Relaxed point defects in YMoO3 (R-3)

Each is one defect in a periodic cell, named by the atoms that it adds and removes. Nearby atoms may have rearranged, and its site needn't be the most stable one. Unless it was free, the lattice is the bulk crystal's, which may come from another functional.

One Mo vacancy (Mo15O48Y16), relaxed in r2SCAN+U:
79
Lattice="5.5825 9.6692 0 0 -19.3385 0 0 6.4462 -9.8812" pbc="T T T"
Y 2.802 -4.825 -9.428
Y 5.582 -0.048 -9.428
Y 2.746 4.825 -9.428
Y 5.571 9.653 -9.43
O 1.359 -11.156 -8.56
O 0.854 -7.87 -8.592
O 3.925 -6.506 -8.566
O 0.774 -5.008 -8.592
O 3.369 -2.928 -8.561
O 3.564 -0.18 -8.566
O 3.919 3.161 -8.592
O 0.82 4.367 -8.561
O 3.64 6.638 -8.565
O 1.117 -1.611 -8.503
O 0.805 1.759 -8.502
O 3.626 9.472 -8.501
Mo 2.779 -8.079 -7.591
Mo 2.775 1.599 -7.591
Mo 5.576 6.432 -7.591
Mo 2.828 -1.645 -7.203
Mo 5.571 3.207 -7.229
Mo 2.741 8.008 -7.202
Mo 5.562 12.927 -7.203
O 2.015 0.072 -6.26
O 4.634 7.853 -6.259
O 4.481 11.365 -6.26
O 2.023 -9.547 -6.204
O 1.908 -6.686 -6.208
O 1.643 -3.158 -6.204
O 4.416 1.656 -6.208
O 1.882 2.988 -6.204
O 4.805 4.982 -6.208
O 4.853 -4.979 -6.085
O 4.423 -1.748 -6.085
O 1.854 6.678 -6.084
Y 2.78 -4.86 -5.365
Y 5.562 -0.012 -5.365
Y 2.788 4.824 -5.365
Y 5.571 9.653 -5.405
Y 5.571 -3.239 -4.733
Y 2.778 -8.084 -4.492
Y 2.771 1.602 -4.493
Y 5.581 6.434 -4.493
O 1.123 -14.53 -3.67
O 0.826 -11.115 -3.671
O 3.931 -9.761 -3.687
O 0.772 -8.237 -3.657
O 1.134 -4.896 -3.657
O 3.599 -3.411 -3.671
O 0.874 -1.398 -3.687
O 0.742 1.442 -3.687
O 3.641 3.415 -3.657
O 3.621 -6.276 -3.626
O 3.916 -0.032 -3.626
O 3.594 6.259 -3.626
Mo 2.767 -11.312 -2.657
Mo 5.564 -6.443 -2.656
Mo 2.799 -1.631 -2.657
Mo 5.57 3.207 -2.641
Mo 2.794 -4.837 -2.285
Mo 5.575 -0.035 -2.285
Mo 2.761 4.824 -2.285
Mo 5.571 9.653 -2.3
O 2.017 -12.746 -1.256
O 1.918 -9.894 -1.289
O 4.792 -7.92 -1.276
O 1.627 -6.37 -1.264
O 4.697 -5.077 -1.256
O 1.995 -3.075 -1.289
O 4.416 -1.564 -1.256
O 1.907 -0.224 -1.276
O 4.831 1.742 -1.263
O 1.634 3.252 -1.289
O 4.672 4.58 -1.263
O 4.432 8.096 -1.276
Y 5.571 -3.239 -0.451
Y 2.764 -8.058 -0.447
Y 2.8 1.601 -0.446
Y 5.565 6.408 -0.446
